Relaxed structures from a DFT study of B on Si's site in HfSiO4 (I41/amd)

They can include metastable forms and reference structures, such as a clean host or a free molecule. Learned potentials proposed many of the starting structures, and made any amorphous part.

A periodic cell (BHf30O120Si29, net moment 1 μB), relaxed in HSE06:
180
Lattice="9.8859 3.2953 8.9375 3.2953 -9.8859 -8.9375 -3.2953 9.8859 -8.9375" pbc="T T T"
O 0.008 1.21 -15.973
Si 0.019 -0.003 -14.896
O 1.209 -3.299 -14.483
O 1.235 -0.002 -13.824
Hf 3.354 0.01 -13.443
Si 0.002 3.296 -13.405
O 3.316 -2.081 -13.004
O 3.302 2.092 -13
O 0.003 2.082 -12.33
O 0 4.508 -12.328
Si 3.298 -3.291 -11.922
Hf 0.02 -0.001 -11.921
Si 3.295 3.3 -11.918
O 2.096 -0.003 -11.514
O 4.521 -0.001 -11.545
O -2.098 6.588 -11.512
O 2.082 -3.29 -10.848
O 4.508 -3.3 -10.844
O 2.083 3.291 -10.841
O 4.505 3.302 -10.839
Si 3.314 -0.006 -10.451
Si 3.295 -6.591 -10.427
Hf -0.005 3.294 -10.428
Hf 6.593 3.289 -10.426
O 6.589 -1.217 -10.029
O 0.002 1.209 -10.014
O 6.589 1.216 -10.025
O -0.002 5.378 -10.011
O 3.297 -7.803 -9.351
O 3.291 -5.378 -9.351
O 3.314 -1.215 -9.368
O 3.316 1.206 -9.37
O 3.289 5.385 -9.341
Si 6.589 -0.002 -8.959
Hf 3.297 3.278 -8.951
Hf 3.294 -3.297 -8.94
Si 0 -0.002 -8.936
Si -0.004 6.592 -8.938
O 1.201 -3.296 -8.53
O 5.373 -3.296 -8.522
O 1.215 3.293 -8.524
O 5.377 3.295 -8.52
O 7.806 3.295 -8.523
O 5.379 -6.582 -7.863
O 1.219 0.004 -7.868
O 5.381 -0.003 -7.87
O 7.797 -0.002 -7.87
O -1.216 6.589 -7.862
O 1.213 6.6 -7.86
Hf 3.302 -0.009 -7.458
Si 0 3.294 -7.45
Hf 3.297 -6.592 -7.448
Si 6.584 -3.294 -7.444
Si 6.593 3.294 -7.447
Hf 3.292 6.517 -7.433
O 3.286 -4.508 -7.033
O 3.288 -2.086 -7.038
O 3.298 2.071 -7.041
O 9.896 2.08 -7.04
O 3.297 4.485 -7.037
O 6.583 -4.503 -6.365
O 6.583 -2.082 -6.365
O 0 2.084 -6.372
O 6.595 2.083 -6.369
O 0.002 4.508 -6.375
O 6.592 4.507 -6.371
O 0.006 8.673 -6.374
Hf 6.591 -6.582 -5.958
Si 3.278 -3.296 -5.954
Hf 0.004 0.002 -5.959
Hf 6.589 0 -5.963
Si 3.299 3.271 -5.953
Hf -0.012 6.588 -5.958
Hf 6.597 6.587 -5.953
O 2.085 6.572 -5.561
O 4.502 6.571 -5.56
O 4.508 -6.586 -5.545
O 2.085 0.001 -5.546
O 4.509 -0.001 -5.548
O 8.671 -0.001 -5.55
O 8.674 6.589 -5.542
O 2.155 9.956 -4.98
O 2.061 -3.294 -4.884
O 4.493 -3.293 -4.875
O 8.666 -3.293 -4.872
O 2.084 3.288 -4.884
O 4.513 3.287 -4.881
O 8.688 3.293 -4.882
Hf 6.58 -3.284 -4.454
Si 3.296 0.001 -4.471
Si 9.881 0 -4.471
Hf -0.004 3.295 -4.469
Hf 6.602 3.291 -4.463
Si 3.293 6.59 -4.476
O 0.005 1.215 -4.055
O -0.003 5.38 -4.059
O 6.593 5.376 -4.053
O 6.567 7.802 -4.063
O 6.584 -5.365 -4.045
O 6.588 -1.205 -4.045
O 6.593 1.214 -4.049
O 9.883 -5.364 -3.386
O 3.295 -1.209 -3.391
O 9.879 -1.209 -3.39
O 3.298 1.213 -3.392
O 9.885 1.212 -3.395
O 3.295 5.377 -3.399
O 3.293 7.804 -3.413
Hf 3.296 9.895 -3.073
Hf 3.275 -3.294 -2.98
Hf 9.879 -3.292 -2.971
Si 0.001 0 -2.982
Si 6.591 0.007 -2.966
Hf 3.3 3.297 -2.973
Si 6.585 6.593 -2.98
O 11.967 -3.293 -2.565
O 1.214 3.296 -2.565
O 5.385 3.287 -2.556
O 7.81 3.286 -2.557
O 5.364 9.884 -2.605
O 5.37 -3.264 -2.54
O 7.794 -3.263 -2.537
O 1.214 -0.002 -1.906
O 5.38 0.011 -1.886
O 7.801 0.01 -1.885
O 5.374 6.584 -1.903
O 7.8 6.594 -1.907
Si 6.581 -3.261 -1.458
Hf 3.298 -0.003 -1.493
Hf 9.884 -0.002 -1.494
Si 6.599 3.298 -1.479
Hf 3.294 6.601 -1.491
Si 6.571 9.881 -1.508
O 9.879 -4.506 -1.068
O 3.285 -2.081 -1.074
O 9.887 -2.079 -1.07
O 3.305 2.078 -1.067
O 9.884 2.076 -1.071
O 3.301 4.507 -1.076
O 6.594 2.084 -0.387
O 6.596 4.505 -0.404
O 6.571 8.67 -0.426
O 6.572 11.094 -0.428
O 6.585 -2.071 -0.336
Si 9.882 -3.293 0.005
Hf 0.002 -0.003 -0.003
Hf 6.591 0.047 0.048
Si 3.301 3.297 0.004
Hf 6.585 6.579 0.005
O 2.095 0 0.407
O 4.529 -0.029 0.441
O 8.653 -0.029 0.442
O 4.502 6.591 0.417
O 8.673 6.589 0.412
O 8.664 -3.284 1.081
O 11.093 -3.296 1.082
O 4.511 3.29 1.085
O 8.676 3.287 1.083
Si 3.299 0.001 1.492
Si 9.883 -0.001 1.493
Hf 6.593 3.25 1.531
Hf 6.579 9.88 1.478
O 6.584 5.366 1.911
O 6.584 7.796 1.902
O 6.591 1.156 1.995
O 6.59 -1.138 2.101
O 9.88 -1.215 2.566
O 3.283 1.221 2.556
O 9.899 1.218 2.556
Si 6.582 6.582 2.982
B 6.591 0.172 3.069
O 5.376 3.311 3.404
O 7.806 3.311 3.402
O 7.731 0.069 3.958
O 7.798 6.594 4.057
Hf 9.827 0.007 4.435
Si 6.591 3.309 4.475
O 9.879 2.086 4.876
O 6.592 2.105 5.553
O 8.676 3.302 7.034

A periodic cell (BHf30O120Si29, charge -1), relaxed in HSE06:
180
Lattice="9.8859 3.2953 8.9375 3.2953 -9.8859 -8.9375 -3.2953 9.8859 -8.9375" pbc="T T T"
O 0.006 1.209 -15.971
Si 0.021 -0.006 -14.894
O 1.21 -3.304 -14.487
O 1.238 -0.003 -13.824
Hf 3.384 0.004 -13.448
Si -0.001 3.296 -13.405
O 3.306 -2.082 -13.002
O 3.308 2.092 -12.997
O 0.002 2.083 -12.33
O -0.004 4.508 -12.33
Si 3.294 -3.29 -11.92
Hf 0.029 -0.004 -11.923
Si 3.296 3.3 -11.915
O 2.099 0.008 -11.509
O 4.525 0.007 -11.542
O -2.101 6.583 -11.509
O 2.082 -3.288 -10.845
O 4.506 -3.299 -10.843
O 2.081 3.298 -10.841
O 4.507 3.311 -10.838
Si 3.295 -6.59 -10.427
Si 3.319 0.013 -10.447
Hf -0.001 3.296 -10.427
Hf 6.59 3.282 -10.426
O 6.589 -1.221 -10.019
O 0.002 1.214 -10.012
O 6.591 1.222 -10.019
O -0.003 5.378 -10.012
O 3.296 -7.803 -9.351
O 3.294 -5.377 -9.351
O 3.319 -1.201 -9.366
O 3.319 1.224 -9.363
O 3.287 5.396 -9.345
Si 6.59 0 -8.962
Hf 3.294 -3.288 -8.942
Si 0.004 -0.001 -8.938
Hf 3.299 3.325 -8.93
Si -0.005 6.592 -8.938
O 1.221 -3.294 -8.524
O 5.373 -3.296 -8.52
O 1.212 3.299 -8.523
O 5.381 3.301 -8.517
O 7.807 3.296 -8.52
O 5.377 -6.584 -7.861
O 1.222 0.008 -7.868
O 5.383 0.004 -7.867
O 7.797 -0.003 -7.867
O -1.223 6.584 -7.868
O 1.203 6.604 -7.856
Hf 3.306 0.013 -7.46
Hf 3.295 -6.59 -7.447
Si 6.585 -3.295 -7.444
Si -0.001 3.296 -7.448
Si 6.595 3.296 -7.444
Hf 3.291 6.681 -7.406
O 3.288 -4.504 -7.034
O 3.29 -2.076 -7.038
O 3.299 2.1 -7.036
O 9.89 2.076 -7.038
O 3.298 4.534 -7.029
O 6.581 -4.506 -6.366
O 6.583 -2.082 -6.367
O 0.003 2.084 -6.372
O 6.597 2.083 -6.367
O -0.004 4.508 -6.372
O 6.599 4.506 -6.366
O -0.011 8.671 -6.382
Hf 6.592 -6.587 -5.955
Si 3.273 -3.289 -5.957
Hf 0.003 -0.002 -5.961
Hf 6.59 0 -5.958
Si 3.301 3.318 -5.959
Hf -0.004 6.593 -5.96
Hf 6.588 6.587 -5.955
O 4.507 -6.587 -5.544
O 2.084 0.009 -5.55
O 4.507 0.007 -5.549
O 8.673 -0.006 -5.549
O 2.076 6.582 -5.536
O 4.51 6.581 -5.534
O 8.673 6.588 -5.544
O 2.153 9.887 -4.98
O 2.057 -3.292 -4.887
O 4.49 -3.29 -4.88
O 8.666 -3.3 -4.877
O 2.086 3.302 -4.882
O 4.514 3.301 -4.877
O 8.69 3.291 -4.88
Hf 6.577 -3.284 -4.456
Si 3.294 0.006 -4.472
Si 9.886 -0.005 -4.472
Hf -0.001 3.296 -4.469
Hf 6.603 3.285 -4.456
Si 3.293 6.584 -4.466
O 0.006 1.213 -4.055
O -0.007 5.378 -4.055
O 6.577 7.795 -4.06
O 6.583 -5.368 -4.047
O 6.586 -1.207 -4.048
O 6.594 1.207 -4.048
O 6.597 5.369 -4.047
O 9.885 -5.369 -3.391
O 3.29 -1.209 -3.399
O 9.886 -1.216 -3.396
O 3.294 1.217 -3.396
O 9.89 1.21 -3.399
O 3.295 5.37 -3.391
O 3.294 7.786 -3.388
Hf 3.295 9.886 -3.12
Hf 3.265 -3.291 -2.985
Hf 9.878 -3.295 -2.974
Si 6.59 0 -2.954
Hf 3.302 3.296 -2.974
Si 6.589 6.587 -2.977
O 5.366 -3.271 -2.552
O 11.967 -3.296 -2.565
O 1.212 3.297 -2.565
O 7.814 3.272 -2.552
O 5.359 9.88 -2.604
O 7.792 -3.271 -2.55
O 5.388 3.271 -2.55
O 1.212 -0.006 -1.907
O 5.368 0.002 -1.897
O 7.812 -0.001 -1.897
O 5.378 6.576 -1.9
O 7.803 6.589 -1.904
Si 6.577 -3.271 -1.469
Hf 3.309 0 -1.49
Hf 9.871 0.001 -1.49
Si 6.603 3.272 -1.469
Hf 3.295 6.605 -1.488
Si 6.566 9.874 -1.509
O 9.879 -4.508 -1.071
O 3.28 -2.083 -1.078
O 9.89 -2.084 -1.073
O 3.29 2.085 -1.072
O 9.9 2.084 -1.078
O 3.301 4.509 -1.071
O 6.584 -2.064 -0.374
O 6.597 2.065 -0.374
O 6.598 4.491 -0.407
O 6.566 8.663 -0.426
O 6.565 11.088 -0.429
Si 9.881 -3.296 0.005
Si 3.299 3.297 0.005
Hf 6.586 6.562 0.007
Hf 6.591 13.174 -0.005
Hf 6.59 0 0.142
O 2.073 0 0.413
O 4.489 0.001 0.41
O 8.691 0 0.41
O 4.504 6.586 0.421
O 8.673 6.588 0.414
O 8.672 -3.284 1.086
O 11.098 -3.301 1.077
O 4.508 3.285 1.086
O 8.681 3.283 1.082
Si 3.288 0.002 1.488
Si 9.892 -0.001 1.488
Hf 6.593 3.206 1.532
Hf 6.579 9.874 1.478
O 6.587 5.353 1.908
O 6.585 7.787 1.902
O 6.59 -1.141 2.002
O 6.59 1.142 2.002
O 9.895 -1.218 2.557
O 3.285 1.219 2.557
O 9.896 1.216 2.556
B 6.59 0.001 2.98
Si 6.584 6.569 2.979
O 5.374 3.306 3.404
O 7.808 3.305 3.402
O 7.731 0 3.957
O 7.799 6.585 4.055
Hf 9.796 -0.003 4.427
Si 6.592 3.303 4.472
O 9.874 2.083 4.874
O 6.591 2.101 5.549
Si 9.886 3.291 5.955
O 8.674 3.3 7.032

A periodic cell (BHf30O120Si29, net moment 1 μB), relaxed in DD-r2SCAN (26.9% exact exchange):
180
Lattice="9.8282 3.2761 8.9057 3.2761 -9.8282 -8.9057 -3.2761 9.8282 -8.9057" pbc="T T T"
O 0.009 1.205 -15.912
Si 0.02 -0.003 -14.842
O 1.204 -3.279 -14.427
O 1.231 -0.001 -13.779
Hf 3.336 0.011 -13.393
Si 0.002 3.277 -13.357
O 3.297 -2.066 -12.953
O 3.282 2.078 -12.949
O 0.003 2.069 -12.29
O 0 4.483 -12.288
Si 3.279 -3.271 -11.879
Hf 0.02 -0.001 -11.878
Si 3.275 3.281 -11.876
O 2.082 -0.003 -11.468
O 4.496 -0.001 -11.498
O -2.083 6.551 -11.466
O 2.068 -3.27 -10.813
O 4.483 -3.281 -10.809
O 2.069 3.271 -10.806
O 4.481 3.283 -10.805
Si 3.276 -6.552 -10.39
Si 3.294 -0.006 -10.412
Hf -0.004 3.275 -10.391
Hf 6.555 3.272 -10.388
O 6.55 -1.21 -9.989
O 0.002 1.204 -9.974
O 6.551 1.211 -9.985
O -0.002 5.345 -9.971
O 3.278 -7.759 -9.321
O 3.272 -5.345 -9.322
O 3.293 -1.21 -9.337
O 3.296 1.2 -9.339
O 3.27 5.35 -9.314
Hf 3.274 -3.278 -8.908
Si 0 -0.002 -8.904
Si 6.551 -0.002 -8.926
Hf 3.278 3.258 -8.919
Si -0.004 6.554 -8.907
O 1.195 -3.277 -8.496
O 5.34 -3.276 -8.489
O 1.21 3.274 -8.49
O 5.344 3.276 -8.486
O 7.763 3.277 -8.488
O 5.346 -6.543 -7.839
O 1.214 0.004 -7.843
O 5.348 -0.002 -7.846
O 7.754 -0.002 -7.846
O -1.21 6.552 -7.838
O 1.209 6.563 -7.838
Hf 3.278 -6.553 -7.421
Si 6.546 -3.274 -7.419
Hf 3.283 -0.01 -7.431
Si 0 3.275 -7.424
Si 6.555 3.275 -7.421
Hf 3.273 6.474 -7.412
O 3.265 -4.483 -7.004
O 3.268 -2.072 -7.009
O 3.28 2.055 -7.011
O 9.839 2.067 -7.01
O 3.278 4.457 -7.009
O 0 2.071 -6.353
O 6.557 2.07 -6.351
O 0.003 4.485 -6.357
O 6.553 4.483 -6.353
O 0.011 8.621 -6.354
O 6.545 -4.478 -6.348
O 6.545 -2.067 -6.348
Hf 6.552 -6.544 -5.936
Si 3.258 -3.277 -5.933
Hf 0.004 0.003 -5.937
Hf 6.551 0.001 -5.942
Si 3.281 3.25 -5.932
Hf 6.558 6.549 -5.932
Hf -0.01 6.551 -5.936
O 4.483 -6.548 -5.522
O 2.071 0.002 -5.522
O 4.484 -0.002 -5.524
O 8.619 0 -5.526
O 2.071 6.534 -5.539
O 4.478 6.533 -5.537
O 8.622 6.551 -5.518
O 2.14 9.908 -4.96
O 2.045 -3.274 -4.871
O 4.468 -3.274 -4.863
O 8.614 -3.273 -4.861
O 2.071 3.268 -4.87
O 4.489 3.268 -4.868
O 8.637 3.275 -4.869
Si 3.277 0.002 -4.454
Si 9.824 0.001 -4.456
Hf -0.004 3.277 -4.453
Si 3.274 6.553 -4.462
Hf 6.542 -3.266 -4.441
Hf 6.565 3.273 -4.447
O 6.545 -5.333 -4.027
O 6.55 -1.2 -4.028
O 0.005 1.211 -4.036
O 6.555 1.209 -4.032
O -0.002 5.348 -4.04
O 6.554 5.344 -4.035
O 6.529 7.759 -4.044
O 9.826 -5.329 -3.378
O 3.276 -1.203 -3.383
O 9.822 -1.203 -3.383
O 3.28 1.209 -3.384
O 9.827 1.207 -3.386
O 3.276 5.346 -3.392
O 3.274 7.762 -3.406
Hf 3.277 9.84 -3.056
Hf 3.256 -3.275 -2.97
Hf 9.822 -3.271 -2.962
Si 0.001 0.001 -2.97
Si 6.553 0.007 -2.957
Hf 3.281 3.279 -2.963
Si 6.547 6.555 -2.969
O 11.896 -3.273 -2.552
O 1.209 3.278 -2.551
O 5.332 9.827 -2.589
O 5.337 -3.248 -2.53
O 7.75 -3.247 -2.528
O 5.353 3.268 -2.543
O 7.767 3.267 -2.544
O 1.21 -0.001 -1.903
O 5.348 0.011 -1.884
O 7.757 0.01 -1.884
O 5.341 6.546 -1.901
O 7.757 6.556 -1.904
Si 6.543 -3.246 -1.458
Hf 3.279 -0.002 -1.487
Hf 9.827 -0.001 -1.488
Si 6.561 3.279 -1.473
Hf 3.275 6.563 -1.487
Si 6.534 9.824 -1.502
O 9.822 -4.48 -1.06
O 3.266 -2.067 -1.067
O 9.83 -2.065 -1.063
O 3.286 2.065 -1.059
O 9.826 2.063 -1.062
O 3.282 4.483 -1.069
O 6.556 2.071 -0.389
O 6.558 4.481 -0.407
O 6.534 8.619 -0.428
O 6.535 11.032 -0.43
O 6.547 -2.058 -0.349
Si 9.825 -3.272 0.004
Hf 0.003 -0.003 -0.002
Hf 6.553 0.043 0.042
Si 3.283 3.279 0.004
Hf 6.547 6.542 0.005
O 2.082 0 0.41
O 4.506 -0.03 0.444
O 8.599 -0.03 0.445
O 4.478 6.553 0.419
O 8.621 6.552 0.415
O 8.612 -3.264 1.071
O 11.03 -3.275 1.074
O 4.487 3.273 1.077
O 8.624 3.269 1.075
Si 3.281 0.002 1.487
Si 9.824 -0.001 1.488
Hf 6.555 3.234 1.525
Hf 6.542 9.823 1.474
O 6.547 5.334 1.908
O 6.547 7.753 1.899
O 6.553 1.154 1.994
O 6.552 -1.154 2.073
O 3.265 1.216 2.542
O 9.841 1.214 2.543
O 9.818 -1.209 2.553
Si 6.544 6.545 2.971
B 6.553 0.205 3.078
O 5.343 3.293 3.396
O 7.762 3.293 3.395
O 7.689 0.079 3.946
O 7.755 6.556 4.038
Hf 9.769 0.009 4.421
Si 6.553 3.292 4.46
O 9.823 2.073 4.863
O 6.554 2.095 5.533
O 8.625 3.284 7.006

A periodic cell (BHf30O120Si29, charge -1), relaxed in DD-r2SCAN (26.9% exact exchange):
180
Lattice="9.8282 3.2761 8.9057 3.2761 -9.8282 -8.9057 -3.2761 9.8282 -8.9057" pbc="T T T"
O 0.006 1.203 -15.91
Si 0.022 -0.006 -14.841
O 1.205 -3.285 -14.431
O 1.233 -0.003 -13.779
Hf 3.363 0.003 -13.399
Si -0.001 3.276 -13.358
O 3.285 -2.068 -12.951
O 3.288 2.077 -12.947
O 0.002 2.069 -12.29
O -0.003 4.483 -12.29
Si 3.274 -3.272 -11.878
Hf 0.028 -0.004 -11.88
Si 3.276 3.28 -11.873
O 2.085 0.008 -11.463
O 4.5 0.006 -11.496
O -2.086 6.544 -11.463
O 2.068 -3.269 -10.81
O 4.481 -3.281 -10.809
O 2.067 3.278 -10.807
O 4.482 3.291 -10.803
Si 3.275 -6.552 -10.389
Si 3.299 0.012 -10.409
Hf -0.001 3.276 -10.389
Hf 6.552 3.263 -10.389
O 6.55 -1.216 -9.98
O 0.001 1.208 -9.972
O 6.553 1.215 -9.98
O -0.002 5.344 -9.972
O 3.277 -7.76 -9.321
O 3.274 -5.345 -9.321
O 3.299 -1.197 -9.336
O 3.299 1.218 -9.334
O 3.267 5.362 -9.316
Hf 3.275 -3.269 -8.91
Si 0.003 -0.001 -8.906
Si 6.552 0 -8.93
Hf 3.279 3.304 -8.899
Si -0.005 6.553 -8.906
O 1.215 -3.276 -8.49
O 5.34 -3.277 -8.486
O 1.207 3.279 -8.489
O 5.348 3.281 -8.482
O 7.763 3.276 -8.486
O 5.344 -6.546 -7.837
O 1.216 0.008 -7.844
O 5.35 0.004 -7.843
O 7.753 -0.004 -7.843
O -1.217 6.544 -7.844
O 1.198 6.564 -7.832
Hf 3.275 -6.552 -7.42
Si 6.546 -3.276 -7.417
Hf 3.286 0.013 -7.432
Si -0.001 3.276 -7.421
Si 6.557 3.276 -7.417
Hf 3.272 6.64 -7.38
O 3.269 -4.48 -7.004
O 3.27 -2.062 -7.009
O 3.28 2.086 -7.006
O 9.833 2.062 -7.009
O 3.279 4.509 -7
O 0.003 2.069 -6.353
O -0.004 4.483 -6.353
O -0.011 8.618 -6.363
O 6.543 -4.481 -6.348
O 6.545 -2.069 -6.348
O 6.558 2.069 -6.348
O 6.56 4.481 -6.348
Hf 6.554 -6.549 -5.934
Si 3.253 -3.27 -5.935
Hf 0.003 -0.002 -5.939
Hf 6.552 0 -5.937
Si 3.282 3.298 -5.938
Hf 6.549 6.549 -5.934
Hf -0.004 6.554 -5.939
O 4.482 -6.549 -5.52
O 2.07 0.009 -5.526
O 4.483 0.007 -5.525
O 8.62 -0.007 -5.525
O 2.062 6.542 -5.512
O 4.486 6.541 -5.51
O 8.621 6.549 -5.52
O 2.137 9.829 -4.965
O 2.042 -3.273 -4.873
O 4.465 -3.272 -4.867
O 8.613 -3.282 -4.864
O 2.072 3.283 -4.869
O 4.49 3.281 -4.864
O 8.638 3.271 -4.867
Si 3.275 0.005 -4.456
Si 9.828 -0.005 -4.456
Hf -0.001 3.276 -4.453
Si 3.274 6.546 -4.45
Hf 6.539 -3.266 -4.441
Hf 6.564 3.265 -4.441
O 6.544 -5.336 -4.029
O 6.548 -1.202 -4.03
O 0.006 1.207 -4.036
O 6.555 1.201 -4.03
O -0.007 5.345 -4.036
O 6.559 5.335 -4.029
O 6.539 7.751 -4.041
O 9.827 -5.337 -3.383
O 3.271 -1.204 -3.391
O 9.828 -1.211 -3.387
O 3.275 1.211 -3.387
O 9.832 1.204 -3.391
O 3.276 5.336 -3.383
O 3.275 7.741 -3.38
Hf 3.275 9.828 -3.107
Hf 3.247 -3.272 -2.974
Hf 9.82 -3.277 -2.963
Si 0.001 -0.005 -2.972
Hf 3.283 3.277 -2.963
Si 6.551 6.548 -2.967
Si 6.552 0 -2.943
O 11.896 -3.278 -2.552
O 1.207 3.277 -2.552
O 5.327 9.822 -2.59
O 5.333 -3.253 -2.54
O 7.748 -3.252 -2.537
O 5.355 3.252 -2.537
O 7.77 3.252 -2.54
O 1.207 -0.007 -1.904
O 5.336 0.001 -1.893
O 7.767 -0.002 -1.893
O 5.345 6.537 -1.898
O 7.76 6.55 -1.901
Si 6.539 -3.253 -1.464
Hf 3.289 0 -1.484
Hf 9.815 0 -1.484
Si 6.564 3.252 -1.464
Hf 3.275 6.565 -1.484
Si 6.528 9.816 -1.503
O 9.821 -4.484 -1.063
O 3.261 -2.07 -1.07
O 9.832 -2.071 -1.065
O 3.271 2.07 -1.065
O 9.842 2.069 -1.07
O 3.282 4.484 -1.063
O 6.545 -2.052 -0.377
O 6.558 2.051 -0.377
O 6.56 4.466 -0.41
O 6.528 8.61 -0.428
O 6.528 11.024 -0.431
Si 9.823 -3.278 0.005
Si 3.28 3.277 0.005
Hf 6.547 6.523 0.007
Hf 6.552 13.097 -0.005
Hf 6.552 0 0.14
O 2.06 -0.001 0.416
O 4.465 0.001 0.412
O 8.639 -0.001 0.412
O 4.479 6.547 0.423
O 8.62 6.549 0.417
O 8.62 -3.266 1.078
O 11.035 -3.283 1.069
O 4.483 3.266 1.078
O 8.628 3.263 1.074
Si 3.269 0.002 1.483
Si 9.834 -0.002 1.483
Hf 6.555 3.188 1.526
Hf 6.541 9.815 1.473
O 6.548 5.319 1.906
O 6.547 7.742 1.899
O 6.551 -1.138 1.997
O 6.552 1.138 1.997
O 9.837 -1.213 2.544
O 3.266 1.213 2.544
O 9.838 1.21 2.542
B 6.552 0 2.969
Si 6.545 6.53 2.968
O 5.341 3.286 3.396
O 7.765 3.286 3.394
O 7.69 -0.001 3.941
O 7.755 6.545 4.037
Hf 9.74 -0.004 4.412
Si 6.553 3.282 4.455
O 9.818 2.068 4.86
O 6.552 2.087 5.526
O 8.622 3.281 7.003

A periodic cell (BHf30O120Si29, charge -1), relaxed in r2SCAN:
180
Lattice="9.8719 3.2906 8.956 3.2906 -9.8719 -8.956 -3.2906 9.8719 -8.956" pbc="T T T"
O 0.006 1.211 -16.002
Si 0.022 -0.006 -14.925
O 1.212 -3.3 -14.515
O 1.24 -0.003 -13.854
Hf 3.379 0.003 -13.475
Si -0.001 3.29 -13.433
O 3.3 -2.076 -13.026
O 3.302 2.084 -13.022
O 0.002 2.076 -12.358
O -0.003 4.505 -12.358
Si 3.289 -3.286 -11.945
Hf 0.028 -0.004 -11.947
Si 3.291 3.294 -11.94
O 4.522 0.006 -11.563
O 2.092 0.008 -11.529
O -2.093 6.573 -11.529
O 2.075 -3.284 -10.869
O 4.503 -3.296 -10.868
O 2.074 3.292 -10.866
O 4.504 3.305 -10.863
Si 3.314 0.012 -10.468
Si 3.29 -6.581 -10.448
Hf -0.001 3.29 -10.448
Hf 6.581 3.277 -10.448
O 6.579 -1.223 -10.038
O 0.001 1.215 -10.031
O 6.582 1.223 -10.038
O -0.002 5.365 -10.03
O 3.291 -7.797 -9.372
O 3.289 -5.366 -9.372
O 3.315 -1.204 -9.387
O 3.314 1.225 -9.384
O 3.282 5.383 -9.368
Hf 3.289 -3.284 -8.961
Si 0.003 -0.001 -8.956
Si 6.581 0 -8.98
Si -0.005 6.582 -8.956
Hf 3.294 3.319 -8.949
O 1.223 -3.29 -8.539
O 5.362 -3.292 -8.536
O 1.214 3.293 -8.539
O 5.369 3.295 -8.532
O 7.799 3.291 -8.536
O 5.366 -6.575 -7.879
O 1.223 0.007 -7.887
O 5.372 0.004 -7.886
O 7.79 -0.004 -7.886
O -1.225 6.574 -7.887
O 1.206 6.593 -7.874
Hf 3.29 -6.581 -7.462
Si 6.575 -3.291 -7.459
Hf 3.3 0.013 -7.474
Si -0.001 3.29 -7.463
Si 6.586 3.291 -7.459
Hf 3.287 6.671 -7.421
O 3.285 -2.069 -7.05
O 9.876 2.069 -7.05
O 3.283 -4.502 -7.046
O 3.295 2.093 -7.048
O 3.293 4.531 -7.042
O 6.572 -4.504 -6.382
O 6.574 -2.076 -6.382
O 0.003 2.076 -6.387
O 6.588 2.076 -6.382
O -0.004 4.505 -6.387
O 6.589 4.503 -6.382
O -0.01 8.654 -6.397
Hf 6.583 -6.578 -5.968
Si 3.267 -3.285 -5.969
Hf 0.003 -0.002 -5.973
Hf 6.581 0 -5.97
Si 3.296 3.313 -5.972
Hf -0.004 6.583 -5.973
Hf 6.579 6.578 -5.968
O 4.504 -6.578 -5.553
O 2.077 0.009 -5.559
O 4.505 0.007 -5.558
O 8.657 -0.007 -5.558
O 8.657 6.578 -5.553
O 2.069 6.572 -5.545
O 4.508 6.571 -5.543
O 2.146 9.872 -4.991
O 2.049 -3.288 -4.898
O 4.487 -3.286 -4.893
O 8.65 -3.296 -4.89
O 2.079 3.297 -4.895
O 4.512 3.296 -4.89
O 8.674 3.286 -4.893
Hf 6.568 -3.28 -4.466
Si 3.29 0.005 -4.481
Si 9.872 -0.005 -4.481
Hf -0.001 3.29 -4.478
Hf 6.593 3.28 -4.466
Si 3.288 6.575 -4.475
O 6.573 -5.357 -4.053
O 6.577 -1.209 -4.055
O 0.006 1.215 -4.061
O 6.584 1.209 -4.055
O -0.007 5.366 -4.061
O 6.588 5.357 -4.053
O 6.569 7.788 -4.066
O 9.87 -5.358 -3.401
O 3.285 -1.212 -3.408
O 9.872 -1.219 -3.404
O 3.289 1.218 -3.404
O 9.876 1.211 -3.408
O 3.291 5.358 -3.401
O 3.289 7.778 -3.397
Hf 3.29 9.872 -3.122
Hf 3.261 -3.287 -2.991
Hf 9.864 -3.291 -2.98
Si 6.581 0 -2.961
Hf 3.297 3.291 -2.98
Si 6.58 6.577 -2.984
O 5.355 -3.267 -2.556
O 7.785 -3.266 -2.553
O 11.947 -3.292 -2.568
O 1.215 3.292 -2.568
O 5.377 3.266 -2.553
O 7.806 3.267 -2.556
O 5.349 9.865 -2.607
O 1.214 -0.007 -1.913
O 5.358 0.001 -1.902
O 7.804 -0.002 -1.902
O 5.366 6.567 -1.907
O 7.796 6.58 -1.91
Si 6.568 -3.267 -1.473
Hf 3.303 0 -1.492
Hf 9.858 0 -1.492
Si 6.593 3.267 -1.473
Hf 3.29 6.594 -1.492
Si 6.557 9.859 -1.512
O 9.864 -4.506 -1.071
O 3.276 -2.077 -1.078
O 9.876 -2.078 -1.072
O 3.285 2.077 -1.072
O 9.885 2.076 -1.077
O 3.297 4.506 -1.071
O 6.574 -2.059 -0.377
O 6.587 2.058 -0.377
O 6.588 4.489 -0.412
O 6.557 8.646 -0.428
O 6.556 11.076 -0.431
Si 9.867 -3.292 0.005
Si 3.295 3.292 0.005
Hf 6.577 6.552 0.007
Hf 6.581 13.155 -0.005
Hf 6.581 0 0.138
O 2.067 -0.001 0.417
O 4.487 0.001 0.413
O 8.674 -0.001 0.413
O 4.501 6.576 0.424
O 8.657 6.578 0.417
O 8.656 -3.281 1.086
O 11.086 -3.297 1.077
O 4.505 3.28 1.086
O 8.665 3.278 1.082
Si 3.283 0.001 1.491
Si 9.878 -0.002 1.491
Hf 6.584 3.201 1.535
Hf 6.57 9.859 1.482
O 6.577 5.34 1.914
O 6.576 7.779 1.908
O 6.58 -1.144 2.007
O 6.581 1.144 2.007
O 9.88 -1.221 2.56
O 3.281 1.22 2.56
O 9.881 1.218 2.559
B 6.581 0 2.986
Si 6.574 6.558 2.984
O 5.363 3.3 3.413
O 7.801 3.299 3.411
O 7.725 -0.001 3.965
O 7.792 6.574 4.062
Hf 9.782 -0.003 4.437
Si 6.582 3.297 4.481
O 9.861 2.075 4.886
O 6.582 2.093 5.559
Si 9.872 3.286 5.967
O 8.658 3.295 7.044
